Relaxed surfaces of HfPb3O8 (P-421m)

Miller indices refer to the conventional cell with roughly a = 4.9 Å, c = 13.5 Å. A slab's termination, or an adsorbate's site, needn't be the most stable one. Unless it was free, the lattice is the bulk crystal's, which may come from another functional.

A (110) slab with H added as an adsorbate (1 H, 6 Hf, 48 O and 18 Pb atoms, net moment 1 μB), relaxed in r2SCAN with the first 24 atoms held:
73
Lattice="6.9842 0 0 0 13.4617 0 0 0 24.791" pbc="T T F"
O 1.771 2.514 6.26
O 1.724 5.904 6.318
O 1.749 9.335 6.388
O 1.729 12.574 6.397
O 3.939 7.572 7.434
O 6.528 7.582 7.433
O 3.892 10.958 7.43
O 6.575 10.951 7.42
Pb 1.739 0.857 7.536
O 3.967 0.887 7.486
O 6.501 0.913 7.496
O 3.966 4.14 7.483
O 6.496 4.113 7.461
Pb 1.738 4.183 7.513
Pb 1.741 7.593 7.547
Hf 1.743 10.958 7.513
Pb 5.246 5.862 7.666
Pb 5.226 9.276 7.7
Pb 5.245 12.634 7.696
Hf 5.212 2.516 7.81
O 1.731 5.868 9.028
O 1.736 9.31 9.01
O 1.735 12.585 9.027
O 1.748 2.514 9.051
O 5.226 2.505 9.746
O 5.245 5.893 9.783
O 5.233 9.345 9.811
O 5.238 12.54 9.809
Pb 5.233 0.797 11.135
Hf 1.744 2.527 11.118
O 0.366 4.089 11.134
O 3.115 4.096 11.127
Pb 1.743 9.295 11.144
Pb 1.738 12.612 11.15
O 0.373 0.917 11.181
O 3.108 0.91 11.174
Pb 5.232 4.223 11.154
Pb 1.738 5.873 11.159
O 0.353 7.589 11.179
O 3.129 7.585 11.163
Pb 5.233 7.585 11.177
Hf 5.233 10.92 11.157
O 0.314 10.965 11.202
O 3.167 10.97 11.193
O 5.224 2.491 12.535
O 5.234 5.865 12.539
O 5.226 9.345 12.505
O 5.23 12.551 12.476
O 1.76 2.556 13.212
O 1.742 5.839 13.29
O 1.755 9.307 13.3
O 1.735 12.585 13.36
Hf 5.223 2.476 14.474
Pb 1.742 0.876 14.622
Pb 5.225 9.252 14.624
Pb 5.241 12.606 14.581
Pb 5.248 5.805 14.677
Hf 1.744 10.819 14.735
O 3.95 0.855 14.819
O 6.519 0.867 14.8
O 3.951 4.031 14.84
O 6.523 4.012 14.825
Pb 1.743 4.132 14.812
Pb 1.743 7.512 14.799
O 3.924 7.546 14.872
O 6.547 7.557 14.858
O 3.868 10.965 14.877
O 6.599 10.952 14.861
O 1.748 9.299 15.937
O 1.749 2.394 16.026
O 1.724 5.819 16.038
O 1.72 12.531 16.003
H 1.821 12.666 16.949

A (110) slab with H added as an adsorbate (1 H, 6 Hf, 48 O and 18 Pb atoms, net moment 1 μB), relaxed in r2SCAN with the first 24 atoms held:
73
Lattice="6.9842 0 0 0 13.4617 0 0 0 24.791" pbc="T T F"
O 1.771 2.514 6.26
O 1.724 5.904 6.318
O 1.749 9.335 6.388
O 1.729 12.574 6.397
O 3.939 7.572 7.434
O 6.528 7.582 7.433
O 3.892 10.958 7.43
O 6.575 10.951 7.42
Pb 1.739 0.857 7.536
O 3.967 0.887 7.486
O 6.501 0.913 7.496
O 3.966 4.14 7.483
O 6.496 4.113 7.461
Pb 1.738 4.183 7.513
Pb 1.741 7.593 7.547
Hf 1.743 10.958 7.513
Pb 5.246 5.862 7.666
Pb 5.226 9.276 7.7
Pb 5.245 12.634 7.696
Hf 5.212 2.516 7.81
O 1.731 5.868 9.028
O 1.736 9.31 9.01
O 1.735 12.585 9.027
O 1.748 2.514 9.051
O 5.231 2.521 9.742
O 5.247 5.883 9.785
O 5.241 9.329 9.805
O 5.239 12.552 9.802
Pb 5.238 0.799 11.133
Hf 1.746 2.503 11.11
Pb 1.745 5.875 11.139
O 3.136 7.58 11.136
O 0.306 10.948 11.138
O 3.182 10.943 11.122
Hf 5.236 10.919 11.144
Pb 1.747 12.588 11.13
O 0.371 0.931 11.17
O 3.118 0.929 11.159
O 0.382 4.08 11.183
O 3.106 4.082 11.174
Pb 5.236 4.232 11.167
O 0.352 7.578 11.165
Pb 5.235 7.58 11.193
Pb 1.742 9.293 11.157
O 5.221 2.499 12.518
O 5.235 9.355 12.494
O 5.222 12.555 12.483
O 5.223 5.863 12.569
O 1.765 12.547 13.242
O 1.755 2.486 13.31
O 1.77 5.899 13.251
O 1.752 9.342 13.301
Hf 5.275 2.5 14.452
Pb 5.252 9.297 14.607
Pb 5.234 12.633 14.598
Pb 1.76 0.781 14.659
Pb 1.761 4.218 14.682
Pb 5.233 5.844 14.743
O 6.537 0.886 14.773
O 6.576 4.005 14.795
Pb 1.752 7.616 14.788
Hf 1.752 10.931 14.807
O 3.971 0.914 14.872
O 3.929 3.958 14.893
O 3.928 7.64 14.857
O 6.561 7.624 14.85
O 3.896 10.978 14.876
O 6.593 10.985 14.866
O 1.76 12.6 15.901
O 1.773 5.855 15.967
O 1.748 9.356 15.967
O 1.645 2.476 16.125
H 2.392 2.457 16.736

A (110) slab with H added as an adsorbate (1 H, 6 Hf, 48 O and 18 Pb atoms, net moment 1 μB), relaxed in r2SCAN with the first 24 atoms held:
73
Lattice="6.9842 0 0 0 13.4617 0 0 0 24.791" pbc="T T F"
O 1.771 2.514 6.26
O 1.724 5.904 6.318
O 1.749 9.335 6.388
O 1.729 12.574 6.397
O 3.939 7.572 7.434
O 6.528 7.582 7.433
O 3.892 10.958 7.43
O 6.575 10.951 7.42
Pb 1.739 0.857 7.536
O 3.967 0.887 7.486
O 6.501 0.913 7.496
O 3.966 4.14 7.483
O 6.496 4.113 7.461
Pb 1.738 4.183 7.513
Pb 1.741 7.593 7.547
Hf 1.743 10.958 7.513
Pb 5.246 5.862 7.666
Pb 5.226 9.276 7.7
Pb 5.245 12.634 7.696
Hf 5.212 2.516 7.81
O 1.731 5.868 9.028
O 1.736 9.31 9.01
O 1.735 12.585 9.027
O 1.748 2.514 9.051
O 5.226 2.519 9.743
O 5.242 5.9 9.786
O 5.233 9.339 9.809
O 5.236 12.541 9.806
Pb 5.234 0.809 11.138
O 0.365 0.919 11.147
O 3.118 0.916 11.144
O 0.369 4.083 11.139
O 3.113 4.087 11.139
Pb 1.738 5.854 11.13
Pb 1.742 9.287 11.15
Hf 5.234 10.934 11.15
Pb 1.741 12.604 11.14
Hf 1.743 2.506 11.152
Pb 5.233 4.232 11.165
O 0.363 7.588 11.219
O 3.12 7.585 11.21
Pb 5.233 7.591 11.175
O 0.315 10.935 11.194
O 3.168 10.936 11.189
O 5.232 2.509 12.532
O 5.236 5.891 12.549
O 5.231 9.353 12.487
O 5.231 12.557 12.482
O 1.742 5.816 13.24
O 1.748 2.507 13.255
O 1.742 12.609 13.279
O 1.749 9.335 13.375
Hf 5.231 2.535 14.473
Pb 1.744 7.555 14.615
Pb 5.233 9.322 14.59
Pb 5.237 12.671 14.596
Pb 5.242 5.872 14.704
Hf 1.743 11.084 14.725
Pb 1.743 0.916 14.8
O 3.958 0.92 14.818
O 6.512 0.923 14.809
O 3.943 4.078 14.818
O 6.53 4.07 14.817
Pb 1.744 4.18 14.806
O 3.912 7.653 14.875
O 6.56 7.657 14.872
O 3.874 11.014 14.857
O 6.595 11.007 14.852
O 1.738 12.611 15.927
O 1.738 5.959 15.955
O 1.746 9.41 16.01
O 1.746 2.541 16.102
H 1.755 9.32 16.965

A (110) slab (6 Hf, 48 O and 18 Pb atoms), relaxed in r2SCAN with the first 24 atoms held:
72
Lattice="6.9842 0 0 0 13.4617 0 0 0 24.791" pbc="T T F"
O 1.771 2.514 6.26
O 1.724 5.904 6.318
O 1.749 9.335 6.388
O 1.729 12.574 6.397
O 3.939 7.572 7.434
O 6.528 7.582 7.433
O 3.892 10.958 7.43
O 6.575 10.951 7.42
Pb 1.739 0.857 7.536
O 3.967 0.887 7.486
O 6.501 0.913 7.496
O 3.966 4.14 7.483
O 6.496 4.113 7.461
Pb 1.738 4.183 7.513
Pb 1.741 7.593 7.547
Hf 1.743 10.958 7.513
Pb 5.246 5.862 7.666
Pb 5.226 9.276 7.7
Pb 5.245 12.634 7.696
Hf 5.212 2.516 7.81
O 1.731 5.868 9.028
O 1.736 9.31 9.01
O 1.735 12.585 9.027
O 1.748 2.514 9.051
O 5.222 2.513 9.742
O 5.231 5.883 9.776
O 5.228 9.342 9.8
O 5.23 12.548 9.805
Pb 5.23 0.802 11.147
O 0.353 0.928 11.144
Hf 1.736 2.504 11.148
O 0.362 4.088 11.141
Pb 5.227 4.218 11.148
Pb 1.734 5.867 11.146
O 0.34 7.577 11.143
O 3.129 7.576 11.148
Pb 5.227 7.592 11.145
Pb 1.734 9.291 11.146
O 0.297 10.945 11.146
O 3.174 10.941 11.147
Hf 5.228 10.931 11.146
Pb 1.738 12.596 11.146
O 3.122 0.931 11.151
O 3.109 4.09 11.154
O 5.234 5.883 12.519
O 5.23 9.341 12.492
O 5.221 12.548 12.489
O 5.235 2.513 12.553
O 1.722 2.514 13.242
O 1.732 5.869 13.266
O 1.727 9.31 13.283
O 1.746 12.584 13.265
Hf 5.24 2.515 14.486
Pb 5.213 5.861 14.628
Pb 5.231 9.276 14.591
Pb 5.216 12.632 14.597
Pb 1.73 7.593 14.748
Pb 1.736 0.856 14.756
O 3.962 0.909 14.815
O 6.494 0.888 14.795
O 3.959 4.115 14.81
O 6.488 4.138 14.837
Pb 1.734 4.184 14.777
O 3.929 7.579 14.849
Hf 1.732 10.955 14.78
O 6.517 7.573 14.868
O 3.884 10.95 14.868
O 6.567 10.957 14.868
O 1.734 9.335 15.908
O 1.74 12.574 15.895
O 1.707 2.515 16.031
O 1.752 5.903 15.975
